Relaxed surfaces of LiFeMn2O6 (C2/m)

Miller indices refer to the conventional cell with roughly a = 5.0 Å, b = 8.6 Å, c = 5.2 Å, beta = 107.5°. A slab's termination, or an adsorbate's site, needn't be the most stable one. Unless it was free, the lattice is the bulk crystal's, which may come from another functional.

A (001) slab (6 Fe, 6 Li, 12 Mn and 36 O atoms, net moment 6 μB), relaxed in r2SCAN+U:
60
Lattice="4.9935 0 0 -0.0863 8.6982 0 0 0 29.0579" pbc="T T F"
Li 0.392 7.885 7.492
O 4.626 0.595 8.56
O 1.952 2.174 8.599
O 4.573 3.733 8.587
O 2.062 5.05 8.641
O 4.476 6.589 8.624
O 1.977 8.024 8.632
Fe 3.714 2.203 9.46
Mn 1.244 0.758 9.623
Mn 1.199 3.639 9.568
Mn 3.692 5.082 9.573
Mn 3.641 7.978 9.627
Fe 1.171 6.531 9.769
O 2.905 0.692 10.571
O 0.417 2.15 10.558
O 2.829 3.722 10.567
O 0.353 4.978 10.614
O 2.938 6.5 10.625
O 0.241 8.114 10.651
Li 4.541 0.765 12.027
Li 2.114 4.919 12.095
O 3.854 1.957 13.526
O 1.22 3.547 13.538
O 3.752 5.029 13.53
O 1.309 6.301 13.508
O 3.668 7.905 13.543
O 1.308 0.689 13.551
Mn 2.961 0.606 14.539
Mn 0.473 2.069 14.538
Fe 2.941 3.514 14.529
Mn 0.416 4.958 14.52
Mn 2.922 6.421 14.519
Fe 0.402 7.863 14.529
O 2.131 1.999 15.528
O 4.663 3.481 15.52
O 2.029 5.07 15.532
O 4.575 6.338 15.507
O 2.128 7.821 15.515
O 4.574 0.726 15.55
Li 3.769 2.108 16.963
Li 1.342 6.263 17.031
O 2.945 0.527 18.433
O 0.536 2.05 18.444
O 0.562 7.611 18.407
O 3.054 3.305 18.491
O 0.472 4.877 18.5
O 2.978 6.336 18.487
Fe 4.712 0.496 19.289
Mn 4.639 6.269 19.435
Mn 2.156 7.747 19.431
Mn 2.191 1.945 19.485
Mn 4.684 3.388 19.49
Fe 2.169 4.824 19.598
O 1.407 0.438 20.434
O 3.821 1.978 20.417
O 3.82 7.702 20.426
O 1.31 3.294 20.471
O 3.931 4.854 20.459
O 1.257 6.432 20.498
Li 0.411 7.841 21.566

A (131) slab (5 Fe, 5 Li, 10 Mn and 30 O atoms, net moment 5 μB), relaxed in r2SCAN+U:
50
Lattice="6.6177 0 0 2.7037 7.7683 0 0 0 22.9774" pbc="T T F"
O 3.26 1.13 7.127
O 1.979 3.453 7.226
O 7.318 5.97 7.277
O 6.403 2.378 7.431
Li 3.893 3.102 7.421
Fe 5.783 7.021 7.437
Mn 1.593 1.678 7.506
Mn 6.936 4.233 7.491
O 5.093 4.786 7.547
O 3.838 7.582 7.524
O 1.45 1.513 9.322
Fe 6.125 2.17 9.34
O 6.76 4.24 9.302
Mn 4.955 4.877 9.412
Li 7.689 6.101 9.407
O 5.463 6.706 9.362
Mn 3.684 7.421 9.39
O 3.188 5.611 9.491
O 5.756 0.221 9.576
O 4.393 3.06 9.557
O 3.555 7.499 11.308
O 6.151 2.146 11.353
O 4.896 4.743 11.356
Mn 5.669 0.315 11.493
Li 1.72 1.621 11.489
Mn 4.388 2.926 11.485
Fe 3.072 5.505 11.489
O 3.907 1.096 11.624
O 7.866 6.267 11.622
O 2.589 3.511 11.669
O 5.665 0.182 13.421
O 4.302 3.02 13.402
O 2.955 5.398 13.487
Fe 3.933 1.071 13.637
Mn 2.46 3.589 13.587
O 7.299 4.304 13.616
Li 5.072 4.908 13.57
Mn 7.807 6.133 13.565
O 1.99 1.728 13.655
O 6.002 6.77 13.675
O 7.669 6.223 15.431
O 3.655 0.863 15.546
Mn 1.847 1.563 15.472
O 2.306 3.427 15.454
Fe 6.978 3.988 15.541
Mn 5.826 6.777 15.486
Li 6.164 0.139 15.556
O 5.443 5.039 15.701
O 4.165 7.556 15.751
O 6.797 2.112 15.851

A (10-1) slab (6 Fe, 6 Li, 12 Mn and 36 O atoms, net moment 6 μB), relaxed in r2SCAN+U:
60
Lattice="6.0345 0 0 0 8.624 0 0 0 24.8884" pbc="T T F"
O 4.779 2.819 7.065
O 4.779 5.805 7.065
O 1.118 0 7.29
Li 3.106 4.312 7.335
Mn 5.895 1.447 7.445
Mn 5.895 7.177 7.445
O 4.745 0 7.471
O 1.278 2.857 7.482
Fe 5.866 4.312 7.469
O 1.278 5.767 7.482
Fe 1.618 0 9.188
O 0.155 1.451 9.248
O 0.155 7.173 9.248
Mn 1.479 2.871 9.345
O 2.715 4.312 9.336
Mn 1.479 5.753 9.345
O 0.22 4.312 9.428
Li 4.653 0 9.516
O 2.822 1.504 9.508
O 2.822 7.12 9.508
O 1.607 2.848 11.246
O 1.607 5.776 11.246
O 1.689 0 11.361
O 4.154 0 11.428
Mn 2.912 1.451 11.408
Fe 2.942 4.312 11.406
Mn 2.912 7.173 11.408
Li 5.987 4.312 11.484
O 4.257 2.84 11.592
O 4.257 5.784 11.592
O 3.016 1.472 13.297
O 3.016 7.152 13.297
Li 1.286 0 13.404
Fe 4.331 0 13.482
Mn 4.361 2.861 13.48
O 3.118 4.312 13.46
O 5.584 4.312 13.528
Mn 4.361 5.763 13.48
O 5.666 1.464 13.643
O 5.666 7.16 13.643
O 4.451 2.808 15.38
Li 2.62 4.312 15.372
O 4.451 5.816 15.38
O 1.018 0 15.461
Mn 5.794 1.441 15.543
Mn 5.794 7.183 15.543
O 4.558 0 15.552
O 1.083 2.861 15.64
O 1.083 5.763 15.64
Fe 5.654 4.312 15.7
Fe 1.407 0 17.419
O 5.995 1.455 17.406
Mn 1.378 2.865 17.443
O 2.528 4.312 17.417
Mn 1.378 5.759 17.443
O 5.995 7.169 17.406
Li 4.167 0 17.554
O 0.12 4.312 17.598
O 2.494 1.493 17.823
O 2.494 7.131 17.823

A (13-1) slab (5 Fe, 5 Li, 10 Mn and 30 O atoms, net moment 9 μB), relaxed in r2SCAN+U:
50
Lattice="6.0345 0 0 1.6707 7.5249 0 0 0 26.0628" pbc="T T F"
O 2.961 7.28 7.141
O 5.901 2.504 7.159
O 4.422 4.946 7.215
Mn 6.224 0.926 8.153
Mn 4.876 3.47 8.222
Fe 3.339 5.934 8.207
O 4.857 1.84 9.272
O 2.045 6.856 9.33
O 3.395 4.284 9.359
O 5.913 4.246 9.561
O 1.58 1.594 9.669
O 4.605 6.595 9.688
Li 6.553 6.12 9.988
Li 3.211 2.337 10.473
Fe 6.15 2.471 10.621
Mn 1.6 0.026 10.655
Mn 4.518 4.97 10.685
O 4.716 3.415 11.727
O 3.248 5.937 11.716
O 0.287 0.798 11.818
O 2.78 0.798 11.917
O 5.917 5.649 11.887
O 1.341 3.218 12.02
Mn 6.004 4.078 13.012
Li 1.563 6.626 13.031
Fe 4.58 6.626 13.031
Mn 1.485 1.65 13.051
O 6.148 2.51 14.043
O 4.709 4.93 14.146
O 1.572 0.079 14.176
O 1.168 4.93 14.245
O 2.773 2.313 14.336
O 5.912 7.316 14.347
Mn 2.971 0.758 15.377
Fe 1.34 3.257 15.441
Mn 5.889 5.702 15.408
Li 4.278 3.391 15.59
Li 2.607 7.133 16.075
O 5.909 4.134 16.394
O 4.554 6.658 16.375
O 1.577 1.482 16.502
O 4.094 1.444 16.704
O 7.115 6.397 16.733
O 2.632 3.888 16.791
Mn 2.613 2.258 17.84
Mn 1.265 4.802 17.91
Fe 5.821 7.319 17.856
O 3.067 0.782 18.847
O 1.588 3.224 18.904
O 6.199 5.973 18.922

A (13-1) slab (5 Fe, 5 Li, 10 Mn and 30 O atoms, net moment 9 μB), relaxed in r2SCAN+U with the first 16 atoms held:
50
Lattice="6.0345 0 0 1.6707 7.5249 0 0 0 26.2486" pbc="T T F"
O 3.252 2.662 11.905
O 1.798 5.133 11.852
O 1.238 0.002 11.971
O 4.453 4.863 12.041
O 6.467 7.522 11.975
O 5.908 2.392 12.094
Mn 4.58 3.324 13.14
Mn 6.034 0.832 13.162
Fe 3.125 5.84 13.151
Li 6.143 5.84 13.151
O 4.707 1.764 14.208
O 3.342 4.153 14.331
O 5.818 4.158 14.327
O 1.798 6.818 14.261
O 1.328 1.493 14.397
O 4.453 6.547 14.45
O 4.147 1.316 7.324
O 2.547 3.959 7.323
O 7.219 6.399 7.373
Mn 3.04 2.456 8.347
Mn 4.557 0.007 8.431
Fe 1.663 5.022 8.392
O 3.192 0.931 9.537
O 5.869 0.648 9.617
O 1.821 3.44 9.64
O 6.441 5.879 9.609
O 2.991 5.773 9.737
O 4.465 3.375 9.769
Li 6.046 4.214 10.6
Fe 4.535 1.644 10.765
Mn 3.158 4.201 10.761
Mn 1.697 6.67 10.761
Li 1.742 1.59 10.905
Fe 6.004 2.501 15.531
Mn 4.514 4.945 15.536
Mn 3.22 7.512 15.48
Li 2.966 2.571 15.725
Li 7.262 6.368 16.201
O 4.562 3.385 16.528
O 3.168 5.894 16.501
O 0.178 0.725 16.614
O 2.695 0.687 16.78
O 5.742 5.655 16.841
O 1.265 3.127 16.882
Mn 1.236 1.506 17.937
Mn 5.946 4.056 18.017
Fe 4.45 6.569 17.961
O 1.708 0.04 18.953
O 6.274 2.485 19.015
O 4.845 5.232 19.031

A (130) slab (5 Fe, 5 Li, 10 Mn and 30 O atoms, net moment 7 μB), relaxed in r2SCAN+U with the first 20 atoms held:
50
Lattice="5.1643 0 0 2.2686 8.3976 0 0 0 26.1087" pbc="T T F"
Fe 5.164 2.214 10.84
Mn 6.677 7.805 10.828
Mn 5.92 5.02 10.852
O 4.492 3.962 11.507
O 5.248 6.727 11.452
O 3.657 0.997 11.568
Li 1.826 0.153 12.073
O 1.428 4.742 12.64
O 2.264 7.707 12.579
O 0.672 1.976 12.695
Mn 4.408 0.898 13.319
Mn 5.164 3.683 13.295
Fe 5.92 6.489 13.307
O 3.736 2.605 13.918
O 4.413 5.272 14.035
O 5.248 8.237 13.974
Li 2.582 4.428 14.54
O 5.916 3.584 15.045
O 5.08 0.62 15.106
O 6.593 6.251 15.162
O 1.164 1.984 7.546
O 2.813 7.515 7.717
O 2.084 4.642 7.758
Mn 5.046 0.796 8.266
Fe 6.74 6.317 8.345
Mn 5.97 3.489 8.391
O 4.434 2.508 9.013
O 5.16 5.214 9.103
O 5.926 7.993 9.062
Li 4.092 7.373 9.334
Li 3.333 4.163 9.439
O 1.509 3.431 10.106
O 2.217 6.113 10.229
O 0.711 0.42 10.273
Fe 4.507 2.364 15.772
Mn 5.166 5.197 15.793
Mn 5.92 7.951 15.77
O 3.718 4.118 16.445
O 4.482 6.877 16.384
O 2.877 1.168 16.461
Li 1.029 0.257 17.177
O 5.809 4.958 17.544
O 6.632 7.85 17.533
O 5.059 2.129 17.627
Mn 3.52 1.127 18.173
Mn 4.301 3.878 18.18
Fe 5.104 6.654 18.275
O 4.548 8.35 18.827
O 3.059 2.723 18.873
O 3.955 5.407 19.044

A (20-1) slab (5 Fe, 5 Li, 10 Mn and 30 O atoms, net moment 8 μB), relaxed in r2SCAN+U with the first 20 atoms held:
50
Lattice="6.6177 0 0 -0.9985 6.542 0 0 0 26.0939" pbc="T T F"
Mn 1.682 0.468 10.847
Fe 3.546 2.639 10.847
Mn 5.41 4.809 10.847
O 0.595 5.173 11.351
O 3.456 0.778 11.541
O 5.371 3.008 11.541
Li 5.634 0.845 12.082
O 1.194 0.912 12.623
O 4.898 5.224 12.623
O 3.056 3.059 12.813
Mn 2.968 1.222 13.318
Mn 4.86 3.423 13.318
Fe 0.106 5.593 13.318
O 4.772 1.586 13.822
O 0.016 3.733 14.012
O 1.931 5.963 14.012
Li 2.194 3.8 14.553
O 2.457 1.636 15.094
O 4.372 3.866 15.094
O -0.384 6.014 15.284
O 0.509 1.281 7.654
O 4.43 5.845 7.654
Li 5.205 1.213 7.751
O 2.326 3.686 7.805
Mn 2.182 1.906 8.331
Mn 4.064 4.098 8.331
Fe -0.596 6.197 8.399
O 4.035 2.218 8.771
O 2.154 0.002 9.017
O 5.942 4.413 9.017
Li 1.485 4.409 9.672
O 1.718 2.264 10.242
O 3.64 4.502 10.242
O 6.492 0.108 10.337
Fe 4.251 2.033 15.813
Mn -0.466 4.196 15.789
Mn 1.401 6.369 15.789
O 1.354 4.521 16.263
O 4.187 0.121 16.479
O 6.131 2.384 16.479
Li 6.485 0.114 17.243
O 1.913 0.205 17.577
O 5.705 4.619 17.577
O 3.804 2.417 17.699
Mn 3.754 0.563 18.2
Mn 5.629 2.746 18.2
Fe 1.011 4.816 18.249
O 5.471 0.985 18.726
O 0.528 3.229 19.034
O 2.507 5.533 19.034

A (100) slab (5 Fe, 5 Li, 10 Mn and 30 O atoms, net moment 5 μB), relaxed in r2SCAN+U with the first 16 atoms held:
50
Lattice="5.1643 0 0 0 8.624 0 0 0 26.2019" pbc="T T F"
O 5.16 4.312 11.683
O 5.08 1.47 11.856
O 2.98 2.842 11.944
O 2.98 5.782 11.944
O 5.08 7.154 11.856
O 2.9 0 12.117
Li 1.07 0 13.101
Mn 3.652 1.451 13.101
Fe 3.652 4.312 13.101
Mn 3.652 7.173 13.101
O 4.403 0 14.085
O 2.224 1.47 14.346
O 4.324 2.842 14.258
O 4.324 5.782 14.258
O 2.224 7.154 14.346
O 2.144 4.312 14.519
O 4.413 2.736 7.168
O 4.413 5.888 7.168
O 4.044 0 7.446
Fe 4.73 4.312 8.126
Mn 4.833 1.451 8.265
Mn 4.833 7.173 8.265
Li 2.491 0 8.831
O 0.648 0 9.161
O 0.529 2.873 9.356
O 0.529 5.751 9.356
O 3.616 1.456 9.627
O 3.616 7.168 9.627
O 3.543 4.312 9.746
Li 1.697 4.312 10.465
Fe 4.559 0 10.71
Mn 4.388 2.88 10.698
Mn 4.388 5.744 10.698
Fe 2.745 0 15.492
Mn 2.916 2.88 15.504
Mn 2.916 5.744 15.504
Li 0.443 4.312 15.737
O 3.761 4.312 16.456
O 3.688 1.456 16.575
O 3.688 7.168 16.575
O 1.611 2.873 16.846
O 1.611 5.751 16.846
O 1.492 0 17.041
Li 4.813 0 17.371
Mn 2.471 1.451 17.937
Mn 2.471 7.173 17.937
Fe 2.574 4.312 18.076
O 3.26 0 18.756
O 2.891 2.736 19.034
O 2.891 5.888 19.034

A (31-2) slab (7 Fe, 7 Li, 14 Mn and 42 O atoms, net moment 9 μB), relaxed in r2SCAN+U with the first 27 atoms held:
70
Lattice="6.6177 0 0 1.443 10.4262 0 0 0 24.9068" pbc="T T F"
O 3.636 9.728 10.543
O 4.162 5.268 10.569
Li 3.899 7.498 10.556
Mn 4.123 3.354 10.817
O 4.035 1.45 10.871
O 6.077 7.435 11.098
Fe 5.987 5.463 11.331
O 5.897 3.491 11.565
Mn 1.234 7.571 11.846
O 1.322 9.476 11.791
O 1.721 1.198 12.12
Li 1.458 3.427 12.107
O 1.195 5.657 12.094
O 3.037 7.805 12.422
Mn 3.125 9.71 12.367
O 3.636 3.364 12.648
Fe 3.546 1.392 12.882
O 4.899 9.847 13.115
O 5.498 5.405 13.342
Mn 5.41 3.5 13.396
O 5.371 1.587 13.644
O 7.34 7.553 13.67
Li 7.077 9.783 13.657
Mn 7.301 5.639 13.918
O 0.595 3.735 13.972
O 2.637 9.719 14.199
Fe 2.547 7.748 14.432
O 5.858 0.736 7.122
O 1.097 2.784 7.304
Mn 7.285 9.342 7.35
O 7.217 7.522 7.47
Mn 0.94 1.107 7.791
O 3.081 5.184 7.925
O 2.424 9.562 7.875
Li 2.472 6.999 8.031
Fe 2.509 3.436 8.333
O 2.737 1.288 8.476
Li 4.753 1.355 8.708
O 4.706 7.133 8.732
Mn 4.648 5.294 8.814
O 4.546 3.374 8.974
O 6.544 9.331 9.056
Mn 6.501 7.384 9.204
O 6.46 5.503 9.346
O 0.467 1.115 9.551
Fe 1.76 9.561 9.85
O 1.732 7.562 9.976
Mn 2.267 1.218 10.294
O 2.288 3.148 10.294
O 2.451 5.774 14.575
O 3.066 1.357 14.87
Mn 4.385 9.903 14.938
O 4.4 7.952 15.206
O 4.971 3.513 15.296
Li 4.685 5.668 15.304
O 6.22 10.084 15.529
Mn 4.889 1.588 15.562
O 6.777 5.555 15.777
Fe 6.791 3.651 15.945
O 6.66 1.906 16.183
O 2.06 7.668 16.402
Mn 2.016 5.768 16.512
Li 2.245 1.919 16.641
O 3.79 9.867 16.705
O 1.72 3.883 16.787
Mn 3.866 7.903 16.961
O 3.762 6.064 17.083
O 4.216 1.462 17.279
Fe 5.615 10.031 17.414
O 5.258 8.322 18.021

A (40-1) slab (9 Fe, 9 Li, 18 Mn and 54 O atoms, net moment 11 μB), relaxed in r2SCAN+U with the first 37 atoms held:
90
Lattice="8.624 0 0 -4.312 9.8692 0 0 0 26.2525" pbc="T T F"
O 2.842 3.778 10.911
O 5.782 3.778 10.911
O 0 3.743 11.098
Li 0 7.216 11.241
O 4.312 0.819 11.384
O 1.47 0.785 11.571
O 7.154 0.785 11.571
Mn -1.451 4.711 11.869
Mn 1.451 4.711 11.869
Fe 4.312 4.711 11.869
O -1.47 8.638 12.168
O 1.47 8.638 12.168
O 4.312 8.603 12.355
Li 0 2.207 12.498
O 0 5.68 12.64
O 2.842 5.645 12.828
O 5.782 5.645 12.828
Mn -2.861 9.572 13.126
Fe 0 9.572 13.126
Mn 2.861 9.572 13.126
O -1.47 3.629 13.425
O 1.47 3.629 13.425
O 4.312 3.594 13.612
Li 4.312 7.067 13.755
O 0 0.671 13.897
O 2.842 0.636 14.085
O 5.782 0.636 14.085
Fe 0 4.562 14.383
Mn 2.861 4.562 14.383
Mn 5.763 4.562 14.383
O -2.842 8.489 14.681
O 2.842 8.489 14.681
O 0 8.454 14.869
Li 4.312 2.058 15.012
O 4.312 5.531 15.154
O -1.47 5.496 15.342
O 1.47 5.496 15.342
O -1.576 8.958 7.161
O 1.576 8.958 7.161
O 4.312 8.675 7.504
Fe 0 9.459 8.045
Mn -2.859 9.618 8.147
Mn 2.859 9.618 8.147
Li 0 2.657 8.183
O -1.313 4.064 8.441
O 1.313 4.064 8.441
O 4.312 3.907 8.473
O 0 0.894 8.803
O 2.874 0.823 9.005
O 5.75 0.823 9.005
Li 4.312 7.496 9.182
Mn 2.867 4.757 9.281
Mn 5.757 4.757 9.281
Fe 0 4.854 9.379
Li 4.312 2.197 9.668
O -2.853 8.721 9.734
O 2.853 8.721 9.734
O 0 8.677 9.886
O 4.312 5.816 9.964
O -1.4 5.79 10.226
O 1.4 5.79 10.226
Mn -1.433 9.721 10.623
Mn 1.433 9.721 10.623
Fe 4.312 9.846 10.619
Fe 4.312 9.229 15.701
Mn -1.427 9.412 15.656
Mn 1.427 9.412 15.656
O 2.871 3.513 15.916
O 5.753 3.513 15.916
O 0 3.438 16.107
O 4.312 0.58 16.384
O 1.465 0.516 16.541
O 7.159 0.516 16.541
Li 0 7.084 16.743
Mn -1.45 4.507 16.866
Mn 1.45 4.507 16.866
Li 0 1.764 17.011
Fe 4.312 4.684 16.983
O -1.424 8.418 17.22
O 1.424 8.418 17.22
O 4.312 8.336 17.406
O 0 5.35 17.637
O 2.735 5.064 17.908
O 5.889 5.064 17.908
Mn -2.877 9.433 18.115
Mn 2.877 9.433 18.115
Fe 0 9.659 18.252
O 0 0.517 18.753
O 2.723 0.214 19.114
O 5.901 0.214 19.114

A (21-1) slab (9 Fe, 9 Li, 18 Mn and 54 O atoms, net moment 13 μB), relaxed in r2SCAN+U:
90
Lattice="10.052 0 0 -4.5294 8.9604 0 0 0 24.751" pbc="T T F"
O -0.242 0.91 7.139
O -1.149 5.904 7.214
Mn 4.471 8.2 7.34
O 3.511 6.636 7.543
O 2.304 2.138 7.726
Fe -2.223 4.502 7.769
O 7.041 2.823 7.891
Mn 1.264 0.625 8.113
Li 3.351 4.779 8.064
O -3.936 7.837 8.252
O 0.954 7.434 8.377
Mn 0.125 5.798 8.465
O 4.535 3.437 8.594
Li 8.588 1.795 8.686
O -0.618 3.987 8.766
Fe 3.637 1.922 8.868
O 3.49 8.747 8.981
O 2.898 0.189 9.11
Mn 2.606 7.06 9.126
O 1.823 5.308 9.246
Mn 6.161 3.071 9.5
O 6.989 4.816 9.528
O 0.571 1.018 9.747
O 5.232 1.387 9.804
Fe 5.102 8.214 10.023
Li 0.19 8.292 10.03
O -0.588 6.075 10.128
O 4.202 6.485 10.26
Mn -1.415 4.327 10.427
O 7.777 2.656 10.492
O 2.901 2.223 10.742
Mn 2.09 0.495 10.843
O 1.93 7.361 10.929
Li 5.853 5.498 11.129
Fe 1.09 5.593 11.125
O -3.294 7.778 11.077
O 5.409 3.449 11.268
O 0.127 3.846 11.456
Mn 4.548 1.781 11.592
O 3.699 0.078 11.721
O 4.371 8.561 11.911
Mn 3.48 6.878 11.956
O -2.11 4.736 12.142
O 2.657 5.132 12.244
Li 1.984 3 12.375
Fe 7.01 3 12.375
O 1.312 0.867 12.507
O 6.079 1.264 12.609
O 5.12 6.399 12.84
Mn -4.041 8.082 12.795
O 0.27 5.922 13.03
Mn -0.58 4.219 13.159
O 3.841 2.153 13.295
O 8.611 2.551 13.483
Fe 2.879 0.407 13.626
Li 8.167 0.502 13.622
O 2.733 7.182 13.674
O -2.491 7.599 13.822
Mn 1.878 5.505 13.908
O 1.067 3.777 14.009
Mn 5.383 1.673 14.324
O 6.243 3.344 14.259
O 5.29 8.475 14.491
O 0.027 8.885 14.623
Li -0.751 6.668 14.721
Fe 4.389 6.746 14.728
O -1.264 4.613 14.947
O 3.397 4.981 15.003
O 7.032 1.184 15.223
Mn 7.86 2.929 15.251
O 2.146 0.691 15.505
O 1.071 5.811 15.641
Mn -3.167 7.9 15.625
O 6.001 6.213 15.77
Fe 0.331 4.078 15.883
O 4.587 2.013 15.985
Li 5.432 4.205 16.065
O -0.567 2.562 16.157
Mn 3.843 0.202 16.286
O -1.515 7.526 16.374
O 3.375 7.123 16.499
Mn 2.704 5.375 16.638
Li 0.618 1.221 16.687
O 6.979 3.177 16.86
Fe 6.192 1.498 16.982
O 1.664 3.862 17.025
O -4.072 8.324 17.208
Mn 5.02 6.76 17.411
O 5.117 0.095 17.537
O 4.211 5.089 17.611

A (12-1) slab (7 Fe, 7 Li, 14 Mn and 42 O atoms, net moment 9 μB), relaxed in r2SCAN+U with the first 30 atoms held:
70
Lattice="6.0345 0 0 0.2162 11.9156 0 0 0 25.9431" pbc="T T F"
O 4.707 2.171 10.824
Mn 3.125 8.028 10.956
O 1.328 1.943 11.063
O 0.343 11.675 11.364
Mn 4.58 5.59 11.471
O 2.999 11.447 11.603
Li 3.017 3.121 11.957
Fe 6.034 3.121 11.957
O 1.888 9.077 11.959
O 4.363 9.081 11.955
O 3.252 6.71 12.311
Mn 1.455 0.652 12.444
O 5.908 6.482 12.55
O 4.707 4.298 12.852
Mn 3.125 10.129 12.959
O 1.328 4.071 13.091
O 0.217 1.7 13.447
O 2.692 1.704 13.443
Li 1.563 7.66 13.445
Fe 4.58 7.66 13.445
O 1.798 11.25 13.799
Mn 6.034 5.191 13.931
O 4.453 11.022 14.038
O 3.252 8.838 14.34
Mn 1.455 2.753 14.446
O 5.908 8.61 14.579
Fe 2.909 0.284 14.933
Li 5.926 0.284 14.933
O 1.238 6.244 14.931
O 4.797 6.24 14.935
O 0.965 9.495 7.126
O 2.651 6.902 7.636
O 4.14 4.712 8.161
Mn 0.248 10.676 8.197
Mn 1.626 8.247 8.417
O 5.782 2.421 8.639
Fe 3.105 5.875 8.988
O 1.415 11.833 8.953
O 5.045 11.775 9.009
Mn 4.704 3.539 9.469
O 0.34 9.377 9.501
O 3.057 9.33 9.638
Mn 5.968 1.052 9.892
O 1.834 7.049 9.938
O 4.476 6.944 10.148
O 5.831 4.548 10.503
O 3.323 4.597 10.466
Fe 1.737 10.51 10.454
Li 4.651 10.667 10.601
Li 6.159 7.79 10.742
O 6.065 3.815 15.235
Mn 4.656 9.729 15.366
Li 4.223 4.518 15.626
O 2.622 3.604 15.701
O 1.446 1.377 15.801
Mn 6.037 7.201 16.039
O 4.09 1.207 16.182
O 3.269 10.692 16.356
O 5.783 10.805 16.376
Li 2.72 8.701 16.561
Fe 1.114 4.553 16.726
O 4.62 8.404 16.742
Mn 2.569 2.118 17.057
O 1.11 8.238 17.141
O 5.998 5.866 17.235
Mn 4.328 11.704 17.471
Fe 5.916 9.437 17.804
O 1.56 3.227 17.965
O 2.863 0.814 18.271
O 4.921 10.648 18.777
